Relaxed point defects in ScGaAl2N4 (Cmc21)

Each is one defect in a periodic cell, named by the atoms that it adds and removes. Nearby atoms may have rearranged, and its site needn't be the most stable one. Unless it was free, the lattice is the bulk crystal's, which may come from another functional.

C in place of one N atom (Al24CGa12N47Sc12, charge +1, atomic moments summing to 1.3 μB), loosely relaxed in r2SCAN:
96
Lattice="0 0 10.2217 -9.6785 -5.6084 0 9.6785 -5.6084 0" pbc="T T T"
Al -4.846 -7.491 0.012
Al -1.613 -7.508 0.008
Al 1.615 -7.509 0.009
Al 4.845 -7.491 0.011
Al -1.629 -1.858 0.001
Al 1.626 -1.861 0.001
N -4.911 -7.569 1.893
N -1.534 -7.615 1.882
N 1.546 -7.624 1.881
N 4.913 -7.57 1.891
N -1.724 -1.914 1.877
N 1.722 -1.927 1.877
C -0.016 -4.74 2.005
N -6.444 -4.646 1.969
N 6.443 -4.638 1.969
N -0.001 -10.207 2.12
N -3.237 -4.57 2.092
N 3.239 -4.574 2.092
Sc -3.209 -6.599 2.524
Sc 3.214 -6.603 2.526
Sc 0 -0.991 2.534
Al -1.629 -9.358 2.569
Al 1.631 -9.362 2.569
Ga 0.012 -6.669 2.57
Ga -6.423 -6.54 2.555
Ga 6.422 -6.535 2.554
Al -4.865 -3.716 2.566
Al 4.865 -3.715 2.567
Al -1.711 -3.621 2.577
Al 1.717 -3.631 2.583
N -1.706 -9.258 4.444
N 1.705 -9.26 4.444
N -4.923 -3.648 4.443
N -1.524 -3.644 4.436
N 1.52 -3.646 4.436
N 4.92 -3.649 4.445
N -6.453 -6.581 4.531
N 6.452 -6.578 4.53
N 0.001 -6.604 4.555
N -3.227 -6.632 4.654
N 3.226 -6.631 4.657
N 0 -1.028 4.66
Sc -0.001 -10.224 5.079
Al -4.848 -7.496 5.117
Al -1.616 -7.508 5.124
Al 1.616 -7.51 5.125
Al 4.849 -7.496 5.117
Ga -6.453 -4.659 5.113
Ga -0.003 -4.679 5.101
Ga 6.451 -4.659 5.113
Sc -3.236 -4.622 5.097
Sc 3.233 -4.623 5.101
Al -1.621 -1.873 5.12
Al 1.619 -1.874 5.122
N -4.925 -7.58 6.994
N -1.534 -7.581 7.003
N 1.533 -7.581 7.003
N 4.924 -7.581 6.993
N -1.701 -1.971 6.994
N 1.7 -1.974 6.996
N -6.452 -4.648 7.087
N -0.002 -4.649 7.087
N 6.449 -4.647 7.087
N -0.002 -10.199 7.206
N -3.228 -4.593 7.226
N 3.225 -4.592 7.228
Ga -0.001 -6.58 7.637
Sc -0.001 -0.993 7.637
Al -1.622 -9.343 7.67
Al 1.619 -9.344 7.67
Ga -6.448 -6.565 7.658
Sc -3.232 -6.613 7.651
Sc 3.232 -6.613 7.65
Ga 6.447 -6.565 7.657
Al -4.854 -3.726 7.674
Al -1.612 -3.724 7.657
Al 1.607 -3.726 7.66
Al 4.852 -3.725 7.675
N -1.696 -9.255 9.546
N 1.693 -9.256 9.545
N -1.536 -3.625 9.548
N -6.446 -6.576 9.636
N 0 -6.581 9.644
N 6.444 -6.574 9.635
N -4.935 -3.637 9.551
N 1.529 -3.629 9.552
N 4.931 -3.636 9.552
N -3.223 -6.628 9.784
N 3.223 -6.628 9.781
N 0 -1.02 9.769
Ga -0.007 -4.65 10.083
Sc -0.001 -10.22 10.206
Ga -6.46 -4.655 10.209
Ga 6.456 -4.654 10.21
Sc -3.244 -4.61 10.181
Sc 3.24 -4.613 10.182

C in place of one N atom (Al24CGa12N47Sc12, charge +3), loosely relaxed in r2SCAN:
96
Lattice="0 0 10.2217 -9.6785 -5.6084 0 9.6785 -5.6084 0" pbc="T T T"
Al -4.831 -7.504 0.029
Al -1.612 -7.538 0.009
Sc 3.242 -4.588 0.002
Al -1.654 -1.889 0.01
Al 1.633 -1.887 0.003
Al 4.833 -7.509 0.065
C 0.608 -5.217 1.811
N -1.459 -7.662 1.886
N -4.871 -7.575 1.913
N 4.843 -7.553 1.944
N -1.765 -1.918 1.889
N 1.753 -1.945 1.886
N 6.47 -4.662 1.961
N -6.447 -4.648 1.97
N -0.256 -4.448 2.035
N 0.018 -10.23 2.115
N -3.29 -4.574 2.09
N 3.352 -4.58 2.14
Sc -3.157 -6.6 2.519
Sc 3.116 -6.601 2.462
Sc -0.008 -1.039 2.529
Al 1.648 -9.543 2.649
Al -1.637 -9.42 2.573
Ga 0.229 -7.246 2.636
Ga -6.374 -6.547 2.571
Ga 6.387 -6.528 2.574
Al -4.891 -3.719 2.594
Al 4.954 -3.717 2.597
Al -1.878 -3.566 2.654
Al 1.972 -3.539 2.706
N -1.688 -9.303 4.438
N 1.709 -9.308 4.483
N 0.041 -6.659 4.536
N -6.434 -6.601 4.536
N 6.446 -6.597 4.536
N -4.924 -3.678 4.463
N -1.541 -3.665 4.468
N 1.573 -3.667 4.48
N 4.952 -3.665 4.466
N -3.206 -6.657 4.635
N 3.221 -6.675 4.569
N 0.005 -1.062 4.646
Sc -0.011 -10.275 5.13
Al -4.824 -7.517 5.126
Al -1.619 -7.55 5.107
Al 4.842 -7.519 5.1
Ga -6.422 -4.701 5.149
Sc -3.25 -4.663 5.128
Ga 0.01 -4.693 5.066
Sc 3.292 -4.684 5.111
Ga 6.465 -4.688 5.135
Al -1.628 -1.884 5.135
Al 1.635 -1.879 5.141
Al 1.661 -7.546 5.151
N -4.905 -7.596 7.004
N -1.532 -7.625 6.978
N 1.584 -7.61 7.035
N 4.906 -7.591 6.986
N -1.71 -1.967 7
N 1.715 -1.967 7.002
N -6.445 -4.675 7.113
N 0.004 -4.671 7.104
N 6.457 -4.67 7.1
N 0.007 -10.234 7.248
N -3.247 -4.623 7.245
N 3.257 -4.636 7.228
Ga -0.004 -6.641 7.547
Al -1.655 -3.717 7.621
Al 1.665 -3.721 7.61
Al -1.623 -9.377 7.678
Al 1.633 -9.394 7.673
Ga -6.424 -6.589 7.676
Sc -3.215 -6.643 7.677
Sc 3.267 -6.627 7.715
Ga 6.433 -6.58 7.662
Al -4.859 -3.735 7.682
Al 4.871 -3.741 7.68
Sc 0.001 -1.034 7.674
N -1.553 -3.641 9.517
N 1.558 -3.638 9.506
N -1.7 -9.277 9.55
N 1.684 -9.291 9.573
N -0.027 -6.609 9.581
N 6.411 -6.597 9.649
N -4.95 -3.627 9.564
N 4.927 -3.649 9.56
N -6.439 -6.591 9.659
Ga 0.001 -4.673 9.669
N -3.206 -6.643 9.819
N -0.009 -1.066 9.813
N 3.155 -6.645 9.929
Al 1.554 -7.526 10.006
Sc -0.022 -10.269 10.192
Ga -6.442 -4.679 10.212
Ga 6.447 -4.675 10.206
Sc -3.251 -4.62 10.179

C in place of one N atom (Al24CGa12N47Sc12, atomic moments summing to 0.6 μB), relaxed in r2SCAN:
96
Lattice="0 0 10.2217 -9.6785 -5.6084 0 9.6785 -5.6084 0" pbc="T T T"
Sc -0.001 -10.223 0
Al -4.84 -7.49 0.013
Al -1.606 -7.498 0.016
Al 1.605 -7.498 0.016
Al 4.84 -7.49 0.013
Al -1.635 -1.869 0.006
Al 1.634 -1.869 0.006
N -4.901 -7.569 1.892
N -1.529 -7.622 1.885
N 1.529 -7.622 1.885
N 4.9 -7.569 1.891
N -1.736 -1.95 1.878
N 1.735 -1.951 1.878
C -0.002 -4.688 2.017
N -6.461 -4.648 1.973
N 6.459 -4.648 1.973
N -0.001 -10.228 2.132
N -3.286 -4.582 2.094
N 3.284 -4.582 2.095
Sc -3.201 -6.6 2.526
Sc 3.201 -6.6 2.527
Al -1.686 -3.708 2.541
Al 1.684 -3.708 2.54
Sc 0 -1.033 2.525
Al -1.622 -9.357 2.572
Al 1.62 -9.357 2.572
Ga -6.429 -6.554 2.551
Ga 0 -6.603 2.565
Ga 6.428 -6.554 2.551
Al -4.881 -3.718 2.565
Al 4.88 -3.718 2.566
N -4.936 -3.641 4.445
N -1.539 -3.647 4.429
N 1.535 -3.647 4.428
N 4.934 -3.642 4.446
N -1.699 -9.257 4.45
N 1.697 -9.258 4.451
N -6.447 -6.579 4.531
N 6.446 -6.578 4.532
N 0 -6.604 4.558
N -3.221 -6.633 4.662
N 3.221 -6.633 4.662
N 0 -1.042 4.653
Sc -0.001 -10.24 5.072
Al -4.843 -7.495 5.119
Al -1.606 -7.503 5.127
Al 1.605 -7.503 5.127
Al 4.842 -7.494 5.119
Ga -6.458 -4.659 5.111
Ga -0.002 -4.668 5.078
Ga 6.456 -4.658 5.112
Sc -3.238 -4.617 5.083
Sc 3.235 -4.617 5.082
Al -1.625 -1.887 5.111
Al 1.624 -1.887 5.111
N -4.923 -7.575 6.998
N -1.529 -7.576 7.008
N 1.529 -7.576 7.008
N 4.923 -7.575 6.998
N -1.699 -1.964 6.99
N 1.699 -1.965 6.99
N -6.454 -4.642 7.089
N -0.001 -4.638 7.075
N 6.453 -4.642 7.089
N -0.001 -10.199 7.204
N -3.232 -4.586 7.214
N 3.23 -4.586 7.213
Sc -3.227 -6.604 7.646
Ga 0 -6.558 7.65
Sc 3.227 -6.604 7.645
Sc 0 -0.993 7.644
Al -1.617 -9.337 7.674
Al 1.616 -9.337 7.674
Ga -6.452 -6.562 7.657
Ga 6.451 -6.562 7.657
Al -4.853 -3.722 7.674
Al -1.611 -3.721 7.655
Al 1.61 -3.722 7.654
Al 4.852 -3.722 7.674
N -1.69 -9.252 9.55
N 1.688 -9.252 9.55
N -1.541 -3.621 9.535
N 1.54 -3.62 9.534
N -6.442 -6.572 9.636
N 6.442 -6.572 9.636
N -4.935 -3.637 9.552
N 4.932 -3.637 9.552
N 0 -6.559 9.654
N -3.22 -6.626 9.776
N 3.22 -6.626 9.776
N 0 -1.021 9.78
Ga 0 -4.609 10.149
Ga -6.461 -4.653 10.216
Ga 6.46 -4.652 10.216
Sc -3.237 -4.609 10.193
Sc 3.235 -4.609 10.194

C in place of one N atom (Al24CGa12N47Sc12, charge +2, atomic moments summing to 0.6 μB), loosely relaxed in r2SCAN:
96
Lattice="0 0 10.2217 -9.6785 -5.6084 0 9.6785 -5.6084 0" pbc="T T T"
Al -4.827 -7.495 0.059
Al 4.831 -7.495 0.053
N -0.853 -7.732 1.822
C 0.637 -7.742 1.812
N -4.867 -7.551 1.939
N 4.857 -7.549 1.934
N -1.778 -1.944 1.868
N 1.763 -1.941 1.867
N -6.471 -4.605 1.953
N 6.469 -4.588 1.963
N -0.024 -4.451 1.961
N -0.02 -10.412 2.134
N -3.253 -4.618 2.124
N 3.239 -4.616 2.118
Sc -3.091 -6.64 2.437
Sc 3.078 -6.64 2.437
Al -1.553 -9.476 2.585
Al 1.548 -9.526 2.569
Ga -6.419 -6.538 2.561
Ga 6.412 -6.529 2.561
Al -4.873 -3.719 2.587
Al -1.683 -3.664 2.573
Al 1.663 -3.662 2.564
Al 4.864 -3.719 2.592
Sc -0.011 -1.157 2.597
Ga 0.075 -6.146 2.781
N -1.689 -9.226 4.42
N 1.675 -9.229 4.405
N -1.56 -3.614 4.445
N 1.536 -3.618 4.437
N -6.442 -6.553 4.529
N -3.203 -6.647 4.541
N 3.188 -6.647 4.547
N 6.43 -6.547 4.531
N -4.927 -3.644 4.454
N 4.913 -3.646 4.46
N -0.018 -6.489 4.643
N -0.007 -1.048 4.73
Sc -0.009 -10.242 5.086
Al -4.826 -7.482 5.091
Al -1.626 -7.48 5.129
Al 1.605 -7.482 5.123
Al 4.819 -7.481 5.087
Ga -6.453 -4.644 5.105
Sc -3.24 -4.646 5.077
Sc 3.222 -4.642 5.073
Ga 6.445 -4.639 5.115
Al -1.669 -1.867 5.148
Al 1.653 -1.87 5.145
Ga -0.014 -4.532 5.174
N -4.883 -7.557 6.982
N -1.547 -7.56 7.004
N 1.543 -7.563 7.001
N 4.885 -7.559 6.979
N -1.743 -1.965 7.017
N 1.737 -1.967 7.014
N -6.459 -4.635 7.074
N -0.003 -4.587 7.114
N 6.457 -4.63 7.087
N -0.006 -10.193 7.187
N -3.24 -4.623 7.236
N 3.236 -4.617 7.233
Al 1.613 -9.352 7.64
Ga -0.002 -6.519 7.585
Sc -0.003 -1.008 7.592
Al -1.615 -9.341 7.66
Ga -6.42 -6.553 7.654
Sc -3.223 -6.619 7.742
Sc 3.226 -6.615 7.721
Ga 6.419 -6.548 7.659
Al -4.856 -3.716 7.658
Al -1.635 -3.713 7.688
Al 1.629 -3.714 7.688
Al 4.854 -3.713 7.662
N -1.662 -9.27 9.546
N 1.673 -9.29 9.518
N -4.935 -3.617 9.547
N -6.402 -6.564 9.644
N 6.405 -6.559 9.646
N 0.002 -6.511 9.56
N -1.555 -3.637 9.563
N 1.555 -3.636 9.564
N 4.937 -3.615 9.551
N -0.002 -1.065 9.724
N 3.139 -6.668 9.938
N -3.129 -6.665 9.961
Al -1.482 -7.519 10.138
Al 1.505 -7.533 10.066
Sc 0.003 -10.303 10.203
Ga -6.451 -4.648 10.189
Sc -3.24 -4.593 10.21
Ga 0 -4.6 10.183
Sc 3.24 -4.597 10.202
Ga 6.456 -4.64 10.2
Al -1.649 -1.87 10.213
Al 1.646 -1.869 10.212

C in place of one N atom (Al48CGa24N95Sc24, charge -1), loosely relaxed in r2SCAN:
192
Lattice="-12.9047 0 0 -6.4523 -11.2168 0 0 0 15.3325" pbc="T T T"
Al -14.513 -7.494 0.014
Al -11.295 -7.494 0.014
Al -8.045 -7.502 0.003
Al -4.859 -7.501 0.004
Ga -6.453 -4.654 0.025
Al -11.283 -1.891 0.004
Al -8.078 -1.895 0.005
Al -4.826 -1.895 0.004
Al -1.62 -1.891 0.004
N -14.435 -7.578 1.893
N -11.372 -7.578 1.893
N -7.984 -7.621 1.875
N -4.919 -7.62 1.876
N -11.215 -1.969 1.882
N -8.176 -1.96 1.882
N -4.726 -1.96 1.882
N -1.688 -1.969 1.882
N -16.13 -10.259 1.974
N -9.68 -10.26 1.974
C -6.452 -4.665 1.978
N -12.905 -4.641 1.972
N -12.905 -10.205 2.115
N -6.453 -10.212 2.107
N -9.713 -4.582 2.117
N -3.192 -4.582 2.118
Sc -16.154 -6.604 2.521
Ga -12.904 -6.558 2.548
Sc -9.654 -6.604 2.52
Ga -6.452 -6.548 2.534
Sc -12.903 -1.001 2.539
Ga -9.684 -0.957 2.548
Sc -6.451 -1.025 2.517
Ga -3.219 -0.957 2.549
Al -17.735 -9.349 2.562
Al -14.53 -9.338 2.561
Al -11.281 -9.338 2.561
Al -8.075 -9.349 2.562
Al -14.498 -3.724 2.565
Al -11.311 -3.723 2.565
Al -8.066 -3.73 2.572
Al -4.839 -3.729 2.572
N -17.658 -9.262 4.443
N -14.605 -9.254 4.44
N -11.206 -9.255 4.441
N -8.153 -9.262 4.443
N -14.423 -3.634 4.445
N -11.387 -3.634 4.444
N -12.904 -6.578 4.532
N -8.004 -3.635 4.471
N -4.903 -3.635 4.471
N -9.684 -0.969 4.534
N -3.22 -0.969 4.534
N -6.452 -6.606 4.552
N -16.134 -6.646 4.66
N -9.674 -6.645 4.66
N -12.904 -1.025 4.674
N -6.452 -1.035 4.657
Ga -16.133 -10.269 5.104
Ga -9.678 -10.269 5.104
Sc -12.906 -10.234 5.069
Sc -6.453 -10.224 5.086
Al -14.511 -7.498 5.114
Al -11.297 -7.498 5.114
Al -8.051 -7.504 5.117
Al -4.853 -7.504 5.117
Ga -12.905 -4.654 5.104
Ga -6.453 -4.665 5.066
Sc -9.691 -4.622 5.072
Sc -3.215 -4.622 5.071
Al -11.283 -1.886 5.124
Al -8.079 -1.885 5.123
Al -4.825 -1.885 5.123
Al -1.62 -1.885 5.124
N -14.429 -7.581 6.994
N -11.379 -7.581 6.994
N -7.983 -7.585 6.999
N -4.92 -7.585 7
N -11.206 -1.972 7.002
N -8.153 -1.964 7.003
N -4.75 -1.963 7.002
N -1.697 -1.971 7.002
N -16.129 -10.253 7.087
N -9.681 -10.253 7.087
N -12.905 -4.647 7.086
N -6.452 -4.645 7.071
N -12.905 -10.191 7.204
N -6.453 -10.196 7.22
N -9.683 -4.586 7.21
N -3.222 -4.586 7.209
Sc -16.129 -6.604 7.628
Sc -9.679 -6.605 7.628
Ga -6.452 -6.563 7.641
Sc -12.904 -0.997 7.637
Sc -6.452 -0.991 7.63
Al -17.734 -9.337 7.673
Al -14.524 -9.335 7.672
Al -11.286 -9.336 7.672
Al -8.076 -9.337 7.673
Ga -12.904 -6.568 7.661
Al -14.509 -3.729 7.673
Al -11.301 -3.728 7.673
Al -8.056 -3.729 7.658
Al -4.849 -3.728 7.658
Ga -9.679 -0.955 7.663
Ga -3.223 -0.955 7.663
N -8.154 -9.258 9.55
N -7.981 -3.643 9.539
N -4.925 -3.643 9.539
N -17.657 -9.258 9.55
N -14.601 -9.254 9.552
N -11.211 -9.254 9.552
N -12.904 -6.581 9.643
N -6.452 -6.582 9.627
N -14.43 -3.645 9.551
N -11.381 -3.645 9.551
N -9.681 -0.969 9.642
N -3.223 -0.969 9.642
N -16.128 -6.644 9.757
N -9.681 -6.644 9.757
N -12.904 -1.031 9.77
N -6.452 -1.025 9.757
Ga -16.129 -10.266 10.216
Ga -9.681 -10.266 10.216
Sc -12.906 -10.23 10.198
Sc -6.453 -10.229 10.187
Al -14.51 -7.498 10.23
Al -11.299 -7.498 10.23
Al -8.057 -7.498 10.218
Al -4.847 -7.498 10.219
Ga -12.905 -4.66 10.219
Ga -6.453 -4.66 10.198
Sc -9.678 -4.624 10.175
Sc -3.228 -4.624 10.175
Al -11.283 -1.891 10.229
Al -8.072 -1.888 10.217
Al -4.832 -1.888 10.217
Al -1.621 -1.89 10.229
N -14.434 -7.579 12.11
N -11.373 -7.579 12.11
N -7.985 -7.582 12.093
N -4.917 -7.582 12.093
N -11.205 -1.973 12.107
N -8.148 -1.965 12.091
N -4.755 -1.965 12.091
N -1.698 -1.973 12.108
N -16.128 -10.255 12.195
N -9.682 -10.255 12.195
N -12.905 -4.646 12.199
N -6.452 -4.647 12.171
N -12.905 -10.201 12.33
N -6.453 -10.196 12.315
N -9.679 -4.589 12.298
N -3.226 -4.589 12.298
Sc -12.904 -0.996 12.746
Al -17.735 -9.336 12.777
Al -14.526 -9.336 12.787
Al -11.284 -9.337 12.787
Al -8.075 -9.335 12.777
Sc -16.135 -6.598 12.753
Ga -12.904 -6.567 12.775
Sc -9.673 -6.599 12.753
Ga -6.452 -6.568 12.758
Al -14.516 -3.732 12.783
Al -11.294 -3.732 12.783
Al -8.056 -3.727 12.764
Al -4.849 -3.727 12.764
Ga -9.674 -0.961 12.769
Sc -6.451 -1.005 12.758
Ga -3.229 -0.961 12.769
N -7.99 -3.629 14.622
N -4.916 -3.629 14.622
N -17.659 -9.262 14.653
N -14.604 -9.251 14.665
N -11.207 -9.251 14.665
N -8.152 -9.262 14.652
N -6.452 -6.603 14.711
N -14.441 -3.65 14.662
N -11.37 -3.65 14.662
N -9.682 -0.968 14.747
N -3.222 -0.968 14.747
N -12.904 -6.58 14.755
N -16.135 -6.634 14.885
N -9.674 -6.634 14.884
N -12.904 -1.03 14.87
N -6.452 -1.025 14.891
Ga -16.134 -10.267 15.326
Ga -9.677 -10.268 15.326
Sc -12.906 -10.226 15.315
Sc -6.453 -10.23 15.308
Ga -12.905 -4.655 15.326
Sc -9.659 -4.611 15.32
Sc -3.247 -4.611 15.321
